Relaxed structures from a DFT study of these cases:
- a Si dangling bond (backed by three Si, a model of the Pb1 centre) with N in place of the Si near the interface of Si4O5N2 on Si(001)
- a Si dangling bond (backed by three Si, a model of the Pb1 centre) near the interface of Si4O5N2 on Si(001)

They can include metastable forms and reference structures, such as a clean host or a free molecule. Learned potentials proposed many of the starting structures, and made any amorphous part.

A periodic cell (H5N23O54Si153, charge -2), relaxed in r2SCAN:
235
Lattice="11.5491 0 0 0 11.5491 0 -0.5436 -0.5228 28.8671" pbc="T T T"
O 10.977 7.328 0.153
O 0.427 11.286 0.253
O 3.335 11.335 0.297
Si 10.333 11.385 0.489
Si 9.319 3.82 0.564
O 4.739 6.063 0.614
Si 2.232 3.675 0.66
Si 4.966 11.265 0.668
Si 5.201 3.319 0.83
Si 4.183 7.571 0.775
Si 9.531 7.441 1.017
Si 1.875 11.233 1.081
N 2.539 7.543 1.396
Si 9.596 1.762 1.785
O 5.345 8.078 1.8
Si 5.405 5.306 1.99
Si 1.992 5.856 1.983
Si 9.603 9.561 1.961
Si 5.514 1.49 2.128
Si 1.858 1.806 2.187
Si 9.44 5.504 2.216
Si 1.978 9.106 2.192
Si 5.538 9.645 2.295
Si 7.619 1.714 3.233
Si -0.034 5.638 3.344
Si 7.4 5.627 3.337
Si 11.396 1.842 3.377
Si -0.065 9.362 3.403
Si 7.644 9.604 3.352
Si 3.706 1.723 3.604
Si 3.699 5.556 3.581
Si 3.693 9.545 3.728
Si 7.507 3.665 4.681
Si 7.527 7.589 4.695
Si 11.447 11.392 4.701
Si 11.451 3.734 4.772
Si 11.386 7.495 4.816
Si 7.608 11.454 4.772
Si 3.715 3.654 4.927
Si 3.74 7.519 4.915
Si 3.651 11.441 5.019
Si 9.46 3.725 6.08
Si 9.434 7.526 6.125
Si 9.531 11.401 6.117
Si 1.759 3.678 6.227
Si 5.679 3.672 6.198
Si 1.762 7.529 6.197
Si 5.685 7.555 6.199
Si 1.693 11.422 6.238
Si 5.682 11.409 6.184
Si 9.498 1.786 7.474
Si 5.665 5.614 7.542
Si 9.451 5.617 7.51
Si 1.735 9.469 7.533
Si 5.646 9.487 7.545
Si 9.468 9.474 7.483
Si 1.738 1.773 7.593
Si 5.648 1.755 7.559
Si 1.763 5.618 7.572
Si 3.701 1.749 8.898
Si 7.58 1.754 8.883
Si 11.369 1.771 8.926
Si 3.717 5.629 8.913
Si 7.561 5.622 8.925
Si 11.371 5.622 8.916
Si 3.674 9.492 8.871
Si 7.57 9.496 8.896
Si 11.375 9.482 8.893
Si 7.542 3.667 10.245
Si -0.169 -0.159 10.299
Si 3.675 -0.166 10.278
Si 7.55 -0.152 10.297
Si -0.161 3.684 10.28
Si 3.698 3.669 10.252
Si -0.161 7.581 10.262
Si 3.675 7.589 10.255
Si 7.552 7.579 10.261
Si 5.587 -0.154 11.643
Si 9.448 3.638 11.602
Si 1.782 3.65 11.623
Si 5.618 3.68 11.606
Si 1.76 7.559 11.641
Si 9.476 7.608 11.616
Si 5.605 7.657 11.595
Si 1.771 -0.168 11.673
Si 9.469 -0.152 11.677
Si 9.488 5.613 12.828
Si 5.55 5.689 12.832
Si 1.761 5.586 12.95
Si 5.57 1.76 13.004
Si 1.754 1.754 13.056
Si 9.448 1.76 13.053
Si 1.806 9.463 13.062
Si 5.627 9.527 13.095
Si 9.452 9.495 13.07
Si 7.523 5.77 14.04
Si -0.209 5.444 14.246
Si 3.702 5.674 14.303
Si -0.181 1.715 14.444
Si 7.482 1.729 14.382
Si 3.685 1.815 14.434
Si -0.147 9.422 14.397
Si 3.714 9.462 14.515
Si 7.559 9.623 14.519
Si 7.326 3.86 15.293
Si -0.131 7.366 15.531
Si 7.522 7.543 15.591
Si 3.614 3.809 15.747
Si -0.195 -0.234 15.811
Si 3.736 -0.101 15.813
Si -0.262 3.623 15.836
Si 3.73 7.478 15.868
Si 7.618 -0.019 16.055
Si 9.066 3.862 16.752
Si 5.621 4.449 16.805
Si 9.477 7.087 16.774
Si 5.774 6.795 16.948
Si 1.682 6.878 16.921
Si 1.742 0.182 17.02
H 1.719 1.679 17.063
Si 1.702 4.382 17.058
Si 5.578 -0.046 17.31
N 9.269 5.431 17.429
Si 9.671 -0.033 17.474
O 8.304 2.767 17.8
O 1.365 7.841 18.236
O 5.36 10.116 18.237
N 5.645 1.341 18.442
O 6.035 3.952 18.362
N 9.751 7.638 18.427
O 10.229 1.123 18.547
O 6.27 6.98 18.519
O 9.46 10.249 18.482
Si 6.897 2.599 18.611
O 1.976 3.723 18.559
Si 9.676 6.012 18.957
Si 1.831 -0.049 19.352
Si 9.368 8.943 19.427
O 11.104 5.442 19.478
N 3.546 -0.101 19.633
O 3.401 8.671 19.59
Si 4.416 9.943 19.569
Si 1.79 8.377 19.688
Si 4.531 1.321 19.795
Si 7.118 7.069 19.894
Si 10.855 1.33 20.043
N 1.033 1.495 19.962
Si 1.913 3.046 20.031
N 7.783 8.669 20.034
O 7.398 2.312 20.119
N 8.466 5.934 20.148
N 1.167 9.994 20.051
N 3.474 2.527 20.582
O 1.333 7.107 20.692
O 7.55 -0.308 20.843
Si 0.423 5.704 20.825
O 10.352 9.03 20.773
O 5.395 9.707 20.839
O 10.588 0.003 20.921
O 10.135 2.506 20.914
O 1.316 4.304 20.984
H 6.13 6.846 20.953
Si 7 9.739 21.095
Si 7.036 1.183 21.245
Si -0.119 10.199 21.175
N 5.356 1.155 21.352
Si 8.992 5.655 21.752
N 10.733 5.869 22.048
H 2.883 0.523 22.094
Si 3.868 1.606 22.079
O 8.609 4.163 22.247
Si 9.237 2.678 22.278
O 7.978 1.66 22.471
O 8.073 6.689 22.605
O 7.296 9.262 22.632
O 0.528 10.38 22.663
O 5.615 7.447 23.435
Si 7.207 7.818 23.367
O 10.147 2.452 23.584
O 3.956 2.029 23.653
H 1.431 5.012 23.691
Si 10.943 6.185 23.732
O 10.726 7.779 24.023
Si 0.981 10.894 24.157
N 0.862 5.537 24.342
O 2.482 -0.054 24.363
H 7.057 4.383 24.391
O 3.2 8.048 24.372
O 9.649 5.552 24.503
O 0.015 0.544 24.63
Si 4.678 7.483 24.758
Si 3.562 1.034 24.925
Si 10.458 1.667 24.959
N 7.797 7.75 24.976
N 0.841 9.475 25.098
N 7.109 4.955 25.222
Si 10.859 8.767 25.307
O 4.593 5.984 25.404
Si 8.376 6.093 25.359
O 9.749 9.93 25.396
O 4.872 0.241 25.455
O 9.169 0.922 25.61
Si 2.165 8.522 25.558
O 11.004 2.771 25.991
Si 1.359 5.592 26.002
N 5.316 8.531 25.964
N 7.23 10.52 26.048
O 3.005 1.973 26.115
Si 7.002 8.801 26.116
Si 5.732 5.134 26.226
Si 8.863 11.005 26.244
O 1.817 7.12 26.313
O 2.485 4.497 26.403
O 2.931 9.505 26.57
Si 5.89 -0.12 26.689
O 10.849 7.914 26.673
N 5.103 3.647 26.796
Si 3.4 3.292 27.015
N -0.005 5.275 26.994
N 8.856 6.156 26.981
O 6.456 1.26 27.323
Si -0.39 3.633 27.346
Si 4.327 9.089 27.256
Si 10.456 6.527 27.426
O 6.262 6.02 27.503
O 7.431 8.362 27.622
O 9.233 10.979 27.822
Si 6.079 2.729 27.946
N 5.088 10.488 27.92
Si 7.623 6.775 28.014
O 0.751 2.91 28.208
O 9.884 3.597 28.293
O 3.888 7.955 28.326
O 7.451 3.41 28.458
N 3.204 2.969 28.711

A periodic cell (H5N23O54Si153, charge -1, net moment 1 μB), relaxed in r2SCAN:
235
Lattice="11.5491 0 0 0 11.5491 0 -0.5436 -0.5228 28.8671" pbc="T T T"
O 10.977 7.328 0.159
O 0.418 11.29 0.279
O 3.334 11.336 0.312
Si 10.322 11.384 0.491
Si 9.319 3.823 0.568
O 4.738 6.064 0.622
Si 2.228 3.674 0.657
Si 4.966 11.264 0.668
Si 5.2 3.319 0.83
Si 4.182 7.572 0.781
Si 9.53 7.438 1.015
Si 1.873 11.234 1.09
N 2.537 7.542 1.407
Si 9.594 1.765 1.793
O 5.339 8.074 1.816
Si 5.401 5.306 1.995
Si 1.99 5.855 1.984
Si 9.599 9.556 1.964
Si 5.512 1.491 2.134
Si 1.857 1.808 2.195
Si 9.439 5.506 2.222
Si 1.976 9.105 2.197
Si 5.532 9.644 2.301
Si 7.616 1.713 3.243
Si 7.398 5.627 3.34
Si 11.395 1.844 3.384
Si -0.034 5.636 3.351
Si 11.48 9.361 3.405
Si 7.64 9.606 3.359
Si 3.705 1.721 3.612
Si 3.695 5.557 3.587
Si 3.688 9.544 3.736
Si 7.51 3.666 4.683
Si 7.523 7.589 4.695
Si 11.447 11.391 4.701
Si 11.452 3.734 4.778
Si 11.386 7.495 4.818
Si 7.604 11.454 4.778
Si 3.716 3.654 4.931
Si 3.739 7.518 4.918
Si 3.647 11.441 5.026
Si 9.461 3.725 6.085
Si 9.432 7.525 6.125
Si 9.531 11.4 6.117
Si 1.761 3.676 6.232
Si 5.68 3.667 6.2
Si 1.761 7.527 6.199
Si 5.683 7.553 6.201
Si 1.689 11.423 6.243
Si 5.679 11.408 6.189
Si 9.5 1.784 7.48
Si 5.67 5.613 7.546
Si 9.449 5.617 7.515
Si 1.732 9.47 7.536
Si 5.646 9.484 7.55
Si 9.468 9.473 7.488
Si 1.737 1.772 7.6
Si 5.651 1.753 7.564
Si 1.764 5.617 7.577
Si 3.702 1.747 8.902
Si 7.582 1.75 8.889
Si 11.371 1.771 8.932
Si 3.719 5.626 8.913
Si 7.562 5.62 8.932
Si 11.371 5.622 8.919
Si 3.673 9.491 8.87
Si 7.569 9.494 8.9
Si 11.374 9.48 8.896
Si 7.546 3.664 10.248
Si -0.166 -0.162 10.301
Si 3.677 -0.169 10.278
Si 7.552 -0.154 10.301
Si -0.162 3.684 10.283
Si 3.701 3.667 10.253
Si -0.16 7.58 10.265
Si 3.678 7.589 10.253
Si 7.553 7.577 10.264
Si 5.588 -0.157 11.647
Si 1.784 3.649 11.626
Si 9.45 3.636 11.608
Si 5.62 3.676 11.611
Si 1.762 7.556 11.646
Si 9.477 7.604 11.621
Si 5.605 7.655 11.599
Si 1.774 -0.171 11.676
Si 9.471 -0.155 11.68
Si 9.49 5.609 12.834
Si 5.553 5.687 12.836
Si 5.574 1.756 13.009
Si 1.764 5.582 12.954
Si 1.756 1.751 13.058
Si 9.452 1.758 13.056
Si 1.81 9.46 13.069
Si 5.63 9.524 13.099
Si 9.456 9.492 13.072
Si 7.525 5.769 14.042
Si -0.206 5.438 14.248
Si 3.705 5.669 14.303
Si -0.177 1.71 14.444
Si 7.486 1.724 14.383
Si 3.686 1.81 14.435
Si -0.144 9.418 14.4
Si 3.72 9.458 14.518
Si 7.563 9.621 14.518
Si 7.331 3.857 15.292
Si -0.127 7.361 15.533
Si 7.529 7.542 15.593
Si 3.617 3.806 15.748
Si -0.187 -0.238 15.814
Si 3.739 -0.105 15.817
Si -0.26 3.616 15.839
Si 3.736 7.473 15.869
Si 7.621 -0.019 16.059
Si 9.068 3.857 16.756
Si 5.626 4.444 16.805
Si 9.483 7.081 16.781
Si 1.687 6.876 16.927
Si 1.747 0.176 17.025
Si 5.78 6.794 16.952
H 1.73 1.674 17.053
Si 1.706 4.374 17.066
Si 5.579 -0.048 17.317
N 9.274 5.426 17.43
Si 9.675 -0.038 17.48
O 8.304 2.759 17.793
O 1.369 7.837 18.236
O 5.359 10.11 18.233
N 5.646 1.339 18.441
O 6.04 3.949 18.358
N 9.755 7.633 18.428
O 10.235 1.12 18.543
O 6.274 6.974 18.519
O 9.461 10.24 18.476
Si 6.899 2.594 18.613
O 1.98 3.715 18.561
Si 9.679 6.007 18.962
Si 1.835 -0.053 19.361
Si 9.37 8.938 19.43
O 11.109 5.438 19.478
N 3.55 -0.105 19.631
O 3.404 8.666 19.587
Si 4.419 9.938 19.57
Si 1.793 8.372 19.693
Si 4.533 1.318 19.8
Si 7.12 7.064 19.899
Si 10.857 1.327 20.044
N 1.035 1.49 19.962
Si 1.916 3.04 20.037
N 7.785 8.664 20.034
O 7.403 2.307 20.119
N 1.17 9.99 20.054
N 8.468 5.93 20.15
N 3.476 2.523 20.585
O 1.336 7.103 20.692
O 7.553 -0.313 20.84
Si 0.425 5.7 20.829
O 10.356 9.025 20.773
O 5.399 9.703 20.837
O 10.588 -0.003 20.915
O 10.137 2.503 20.913
O 1.317 4.3 20.984
H 6.128 6.841 20.953
Si 7.003 9.735 21.097
Si 7.041 1.179 21.248
Si -0.118 10.196 21.179
N 5.361 1.152 21.353
Si 8.994 5.652 21.757
H 2.89 0.518 22.097
Si 3.874 1.602 22.084
N 10.735 5.866 22.05
O 8.611 4.159 22.248
Si 9.241 2.674 22.279
O 7.983 1.655 22.471
O 8.073 6.686 22.607
O 7.299 9.259 22.633
O 0.526 10.382 22.666
O 5.616 7.446 23.439
Si 7.208 7.816 23.37
O 10.153 2.449 23.584
O 3.961 2.025 23.658
H 1.431 5.005 23.698
Si 10.944 6.183 23.735
O 10.726 7.776 24.027
Si 0.981 10.893 24.161
N 0.863 5.536 24.346
O 2.483 -0.055 24.366
H 7.056 4.383 24.394
O 3.201 8.048 24.377
O 9.65 5.549 24.505
O 0.016 0.543 24.639
Si 4.678 7.482 24.761
Si 3.562 1.032 24.928
Si 10.458 1.665 24.961
N 7.798 7.747 24.98
N 0.841 9.474 25.102
N 7.11 4.951 25.228
Si 10.859 8.765 25.311
O 4.592 5.983 25.409
Si 8.377 6.09 25.361
O 9.749 9.928 25.401
O 4.872 0.24 25.462
O 9.168 0.922 25.612
Si 2.164 8.522 25.561
O 10.997 2.772 25.996
Si 1.36 5.593 26.005
N 5.317 8.528 25.97
O 3.005 1.97 26.12
Si 7.003 8.799 26.119
N 7.23 10.519 26.054
Si 5.732 5.133 26.227
Si 8.862 11.005 26.244
O 1.817 7.12 26.319
O 2.483 4.496 26.411
O 2.929 9.502 26.579
Si 5.891 -0.121 26.693
O 10.848 7.915 26.679
N 5.103 3.646 26.802
Si 3.399 3.29 27.015
N -0.004 5.274 27
N 8.857 6.153 26.986
O 6.455 1.257 27.335
Si -0.392 3.634 27.347
Si 4.328 9.088 27.259
Si 10.457 6.527 27.428
O 6.26 6.015 27.51
O 7.431 8.36 27.628
O 9.231 10.981 27.826
Si 6.079 2.729 27.947
N 5.088 10.486 27.926
Si 7.621 6.772 28.013
O 0.744 2.904 28.213
O 9.887 3.601 28.305
O 3.89 7.961 28.34
O 7.448 3.409 28.471
N 3.201 2.969 28.717

A periodic cell (H5N23O54Si153, charge +3, net moment 1 μB), relaxed in r2SCAN:
235
Lattice="11.5491 0 0 0 11.5491 0 -0.5436 -0.5228 28.8671" pbc="T T T"
Si 5.579 7.419 0.028
O 11.025 7.348 0.183
O 0.431 11.253 0.322
O 3.36 11.229 0.386
Si 9.315 3.868 0.534
Si 10.337 11.407 0.5
Si 5.009 11.268 0.625
Si 2.166 3.669 0.683
Si 5.144 3.327 0.844
O 4.878 6.204 0.752
Si 9.618 7.506 1.069
Si 1.883 11.185 1.123
O 6.415 8.205 1.158
N 2.024 7.426 1.643
Si 9.596 1.796 1.791
Si 5.795 9.513 2.048
Si 9.632 9.606 2.032
Si 5.501 1.484 2.129
Si 5.373 5.281 2.082
Si 1.798 5.799 2.059
Si 1.848 1.775 2.213
Si 9.41 5.526 2.215
Si 1.853 8.989 2.246
Si 7.612 1.703 3.237
Si 11.381 1.815 3.402
Si 7.389 5.6 3.374
Si 7.685 9.613 3.421
Si 11.407 5.536 3.456
Si 3.862 9.286 3.479
Si 11.445 9.406 3.514
Si 3.701 1.636 3.607
Si 3.623 5.494 3.59
Si 7.502 3.635 4.701
Si 7.528 7.57 4.713
Si 7.609 -0.085 4.807
Si 11.366 7.462 4.836
Si 11.429 11.394 4.768
Si 3.685 3.578 4.925
Si 11.395 3.656 4.852
Si 3.724 7.433 4.9
Si 3.711 11.227 4.854
Si 9.422 3.663 6.138
Si 1.748 3.617 6.241
Si 5.656 3.626 6.19
Si 1.752 7.489 6.193
Si 5.675 7.513 6.194
Si 9.421 7.498 6.152
Si 1.769 11.334 6.171
Si 5.661 11.352 6.158
Si 9.515 11.39 6.163
Si 5.622 1.704 7.545
Si 9.475 1.746 7.534
Si 5.657 5.572 7.54
Si 9.441 5.579 7.529
Si 1.737 9.425 7.531
Si 5.638 9.446 7.542
Si 9.458 9.445 7.505
Si 1.774 1.684 7.563
Si 1.766 5.57 7.569
Si -0.152 1.712 8.906
Si 3.7 1.709 8.905
Si 7.544 1.698 8.894
Si 3.713 5.592 8.908
Si 7.548 5.587 8.93
Si 11.373 5.589 8.91
Si 11.374 9.448 8.887
Si 3.673 9.457 8.867
Si 7.551 9.455 8.902
Si -0.147 3.635 10.249
Si 3.695 3.636 10.243
Si 7.529 3.627 10.234
Si -0.156 7.545 10.25
Si 3.678 7.554 10.243
Si 7.543 7.54 10.258
Si -0.162 11.347 10.291
Si 3.676 11.346 10.277
Si 7.535 11.356 10.302
Si 1.779 3.624 11.619
Si 5.614 3.646 11.607
Si 9.454 3.593 11.572
Si 1.758 7.533 11.64
Si 5.601 7.624 11.601
Si 9.475 7.574 11.606
Si 1.768 -0.201 11.674
Si 5.582 -0.193 11.654
Si 9.467 -0.191 11.659
Si 9.491 5.57 12.796
Si 5.539 5.655 12.828
Si 1.763 5.56 12.937
Si 1.754 1.725 13.042
Si 5.571 1.734 13.003
Si 9.453 1.723 13.027
Si 1.812 9.432 13.067
Si 5.625 9.492 13.097
Si 9.456 9.463 13.052
Si 7.534 5.737 14.024
Si -0.215 5.413 14.23
Si 3.695 5.646 14.3
Si -0.184 1.682 14.43
Si 7.496 1.693 14.373
Si 3.677 1.787 14.429
Si -0.154 9.397 14.391
Si 3.719 9.439 14.517
Si 7.566 9.598 14.504
Si 7.32 3.829 15.268
Si -0.123 7.336 15.511
Si 7.53 7.517 15.564
Si 3.609 3.782 15.734
Si -0.179 -0.259 15.798
Si 3.736 -0.122 15.81
Si -0.258 3.595 15.81
Si 3.735 7.455 15.858
Si 7.62 -0.04 16.048
Si 9.06 3.837 16.754
Si 5.622 4.428 16.794
Si 9.484 7.058 16.777
Si 5.78 6.784 16.94
Si 1.681 6.864 16.927
Si 1.747 0.166 17.022
H 1.721 1.665 17.003
Si 1.701 4.357 17.064
Si 5.574 -0.057 17.322
N 9.277 5.404 17.412
Si 9.684 -0.052 17.48
O 8.293 2.739 17.768
O 1.356 7.824 18.22
O 5.346 10.095 18.208
O 6.042 3.94 18.334
N 5.643 1.33 18.43
N 9.746 7.618 18.408
O 10.235 1.115 18.52
O 1.962 3.701 18.546
O 6.278 6.968 18.493
O 9.465 10.219 18.451
Si 6.894 2.581 18.611
Si 9.671 5.995 18.96
Si 1.831 -0.058 19.363
Si 9.37 8.926 19.422
O 11.098 5.43 19.473
N 3.546 -0.111 19.614
O 3.393 8.655 19.556
Si 4.406 9.927 19.554
Si 1.784 8.364 19.682
Si 4.526 1.312 19.797
N 1.029 1.481 19.947
Si 7.11 7.065 19.887
Si 10.851 1.32 20.035
Si 1.905 3.035 20.033
N 7.78 8.662 20.014
N 1.162 9.983 20.032
O 7.401 2.31 20.111
N 8.453 5.926 20.134
N 3.471 2.526 20.563
O 1.322 7.098 20.677
O 7.541 -0.307 20.81
Si 0.416 5.696 20.827
O 10.357 9.014 20.758
O 5.39 9.695 20.814
O 10.574 -0.015 20.893
O 10.132 2.5 20.894
H 6.11 6.845 20.933
O 1.302 4.291 20.974
Si 6.993 9.743 21.067
Si 7.037 1.181 21.243
Si -0.121 10.193 21.163
N 5.355 1.163 21.349
Si 8.98 5.644 21.741
N 10.717 5.869 22.049
H 2.891 0.542 22.099
Si 3.869 1.634 22.073
O 8.595 4.157 22.231
Si 9.235 2.678 22.259
O 7.991 1.645 22.464
O 8.075 6.686 22.6
O 7.279 9.268 22.608
O 0.545 10.396 22.64
Si 7.201 7.823 23.324
O 5.616 7.414 23.412
O 3.933 2.094 23.642
O 10.151 2.497 23.571
H 1.294 4.862 23.735
Si 10.921 6.195 23.73
O 10.719 7.782 24.064
Si 0.996 10.927 24.126
N 0.843 5.545 24.331
O 2.496 -0.02 24.38
O 3.197 8.118 24.356
O 9.62 5.569 24.526
O 0.032 0.58 24.588
Si 4.685 7.594 24.711
H 7.189 4.221 24.822
Si 3.564 1.091 24.905
Si 10.507 1.72 24.932
N 7.795 7.804 24.947
N 0.839 9.519 25.087
Si 10.868 8.807 25.315
O 4.904 0.331 25.419
N 7.086 5.069 25.367
Si 8.387 6.19 25.369
O 9.754 9.969 25.414
O 4.59 6.168 25.545
Si 2.15 8.56 25.542
O 9.241 1.005 25.661
N 5.358 8.717 25.826
O -0.455 2.828 25.947
Si 1.337 5.629 25.981
Si 7.041 8.934 26.027
N 7.275 10.646 26.027
O 3.05 2.014 26.142
Si 8.914 -0.466 26.248
Si 5.676 5.227 26.268
O 1.794 7.155 26.279
O 2.466 4.54 26.404
Si 5.927 -0.002 26.641
O 2.907 9.53 26.587
O 10.861 7.981 26.709
N 5.068 3.78 26.889
Si 3.359 3.345 27.031
N -0.013 5.31 27.007
N 8.859 6.266 27.005
Si 4.375 9.222 27.126
O 6.468 1.38 27.307
Si -0.41 3.665 27.317
Si 10.494 6.586 27.445
O 7.423 8.497 27.564
O 6.168 6.231 27.757
O 9.254 11.01 27.843
N 5.091 10.6 27.865
Si 6.051 2.801 27.983
Si 7.763 6.992 28.063
O 4.123 7.952 28.141
O 9.795 3.595 28.182
O 0.662 2.923 28.263
O 7.371 3.529 28.562
N 3.149 3.044 28.745

A periodic cell (H5N23O54Si153, charge +4), relaxed in r2SCAN:
235
Lattice="11.5491 0 0 0 11.5491 0 -0.5436 -0.5228 28.8671" pbc="T T T"
Si 5.586 7.418 0.023
O 11.035 7.344 0.179
O 0.451 11.225 0.356
O 3.369 11.23 0.407
Si 9.319 3.866 0.518
Si 10.348 11.397 0.503
Si 5.025 11.272 0.622
Si 2.175 3.662 0.679
O 4.88 6.203 0.747
Si 5.147 3.323 0.833
Si 9.626 7.502 1.06
Si 1.902 11.215 1.143
O 6.42 8.196 1.164
N 2.053 7.426 1.679
Si 9.604 1.795 1.779
Si 5.818 9.514 2.041
Si 9.639 9.6 2.027
Si 5.507 1.488 2.13
Si 5.379 5.28 2.07
Si 1.791 5.807 2.067
Si 1.852 1.795 2.235
Si 9.415 5.522 2.202
Si 1.852 8.969 2.276
Si 7.62 1.706 3.23
Si 11.373 1.817 3.405
Si 7.396 5.598 3.365
Si 7.703 9.615 3.422
Si 11.401 5.54 3.456
Si 3.905 9.308 3.483
Si 11.441 9.412 3.523
Si 3.712 1.647 3.613
Si 3.643 5.496 3.594
Si 7.506 3.636 4.693
Si 7.529 7.571 4.701
Si 7.609 -0.079 4.801
Si 11.358 7.462 4.838
Si 11.423 11.402 4.774
Si 3.684 3.584 4.932
Si 11.395 3.658 4.853
Si 3.706 7.442 4.886
Si 3.703 11.242 4.857
Si 9.418 3.666 6.138
Si 1.745 3.62 6.246
Si 5.663 3.634 6.188
Si 1.745 7.494 6.198
Si 5.682 7.528 6.185
Si 9.414 7.501 6.157
Si 1.764 11.337 6.176
Si 5.664 11.358 6.155
Si 9.511 11.395 6.166
Si 5.613 1.714 7.546
Si 9.468 1.751 7.537
Si 5.647 5.581 7.531
Si 9.434 5.581 7.527
Si 1.73 9.429 7.537
Si 9.448 9.45 7.506
Si 5.629 9.456 7.539
Si 1.769 1.688 7.57
Si 1.76 5.573 7.572
Si -0.159 1.713 8.909
Si 3.694 1.71 8.91
Si 7.537 1.7 8.896
Si 3.709 5.593 8.91
Si 7.541 5.593 8.93
Si 11.366 5.591 8.913
Si 3.668 9.462 8.872
Si 7.545 9.46 8.905
Si 11.365 9.453 8.89
Si 7.516 3.633 10.233
Si -0.165 7.547 10.25
Si 3.677 7.555 10.248
Si 7.526 -0.188 10.306
Si -0.157 3.638 10.251
Si 3.689 3.641 10.251
Si 7.537 7.544 10.259
Si -0.171 11.35 10.294
Si 3.67 11.35 10.287
Si 1.767 3.623 11.622
Si 5.608 3.643 11.612
Si 9.443 3.589 11.57
Si 1.75 7.537 11.639
Si 5.599 7.624 11.608
Si 9.469 7.577 11.606
Si 1.759 -0.2 11.678
Si 5.579 -0.193 11.662
Si 9.46 -0.192 11.661
Si 9.485 5.57 12.79
Si 5.533 5.652 12.832
Si 1.76 5.565 12.935
Si 1.747 1.726 13.045
Si 5.564 1.736 13.01
Si 9.443 1.723 13.026
Si 1.807 9.433 13.07
Si 5.62 9.491 13.102
Si 9.45 9.463 13.054
Si 7.534 5.735 14.028
Si -0.226 5.411 14.226
Si 3.688 5.646 14.302
Si -0.195 1.678 14.431
Si 7.494 1.686 14.379
Si 3.669 1.784 14.433
Si -0.162 9.397 14.394
Si 3.714 9.438 14.52
Si 7.564 9.597 14.508
Si 7.303 3.824 15.264
Si -0.122 7.334 15.507
Si 7.522 7.515 15.561
Si 3.6 3.78 15.732
Si -0.181 -0.259 15.799
Si 3.731 -0.125 15.812
Si -0.259 3.597 15.801
Si 3.732 7.455 15.858
Si 7.616 -0.045 16.051
Si 9.053 3.833 16.755
Si 5.613 4.427 16.799
Si 9.48 7.054 16.778
Si 5.775 6.784 16.945
Si 1.679 6.863 16.929
Si 1.743 0.166 17.026
H 1.714 1.665 16.996
Si 1.696 4.356 17.069
Si 5.57 -0.061 17.326
N 9.274 5.399 17.406
Si 9.684 -0.054 17.488
O 8.284 2.737 17.759
O 1.351 7.829 18.214
O 5.342 10.09 18.206
O 6.038 3.937 18.332
N 5.638 1.328 18.428
N 9.744 7.614 18.404
O 9.466 10.213 18.447
O 10.229 1.117 18.523
O 1.959 3.692 18.542
O 6.279 6.965 18.492
Si 6.888 2.577 18.613
Si 9.667 5.99 18.961
Si 1.83 -0.061 19.368
Si 9.369 8.922 19.424
O 11.096 5.424 19.465
N 3.545 -0.115 19.612
O 3.392 8.65 19.551
Si 4.404 9.922 19.555
Si 1.783 8.362 19.68
Si 4.524 1.309 19.799
N 1.027 1.477 19.947
Si 7.107 7.063 19.891
Si 10.849 1.317 20.041
Si 1.903 3.03 20.034
N 7.779 8.659 20.013
N 1.161 9.98 20.029
O 7.403 2.307 20.108
N 8.449 5.922 20.133
N 3.47 2.523 20.561
O 1.32 7.093 20.669
O 7.54 -0.308 20.804
Si 0.415 5.691 20.822
O 10.358 9.008 20.755
O 5.39 9.691 20.812
O 10.572 -0.021 20.892
O 10.132 2.497 20.898
H 6.106 6.843 20.935
O 1.3 4.287 20.968
Si 6.993 9.742 21.066
Si 7.037 1.178 21.244
Si -0.121 10.187 21.163
N 5.355 1.161 21.348
Si 8.979 5.64 21.741
N 10.716 5.866 22.043
H 2.891 0.544 22.1
Si 3.87 1.634 22.074
O 8.592 4.155 22.232
Si 9.234 2.677 22.264
O 7.991 1.642 22.464
O 8.076 6.686 22.597
O 7.283 9.27 22.607
O 0.551 10.389 22.637
Si 7.206 7.824 23.322
O 5.621 7.415 23.411
O 3.936 2.093 23.643
O 10.149 2.5 23.576
H 1.301 4.864 23.73
Si 10.925 6.195 23.724
O 10.724 7.782 24.056
Si 1.003 10.923 24.122
N 0.847 5.545 24.326
O 2.504 -0.026 24.379
O 3.201 8.122 24.357
O 9.626 5.569 24.524
O 0.039 0.578 24.578
Si 4.689 7.598 24.709
H 7.187 4.228 24.805
Si 3.57 1.086 24.902
Si 10.518 1.718 24.931
N 7.8 7.805 24.947
N 0.844 9.518 25.086
Si 10.873 8.805 25.307
O 4.913 0.33 25.417
N 7.092 5.067 25.364
Si 8.392 6.19 25.364
O 9.759 9.966 25.406
O 4.593 6.172 25.546
Si 2.154 8.56 25.543
O 9.256 1.005 25.671
N 5.364 8.721 25.825
O -0.428 2.82 25.946
Si 1.34 5.629 25.974
Si 7.049 8.935 26.026
N 7.287 10.647 26.035
O 3.057 2.006 26.144
Si 8.929 -0.468 26.247
Si 5.68 5.228 26.26
O 1.8 7.153 26.28
O 2.466 4.536 26.401
Si 5.937 0.001 26.636
O 2.909 9.529 26.593
O 10.865 7.98 26.703
N 5.071 3.782 26.885
Si 3.364 3.344 27.019
N -0.008 5.308 27.003
N 8.864 6.264 27.003
Si 4.381 9.224 27.122
O 6.479 1.382 27.306
Si -0.41 3.665 27.308
Si 10.499 6.585 27.438
O 7.425 8.497 27.567
O 6.174 6.23 27.757
O 9.287 10.996 27.842
N 5.094 10.606 27.864
Si 6.055 2.802 27.974
Si 7.768 6.99 28.056
O 4.133 7.96 28.148
O 9.779 3.589 28.151
O 0.642 2.931 28.288
O 7.362 3.534 28.575
N 3.149 3.041 28.739
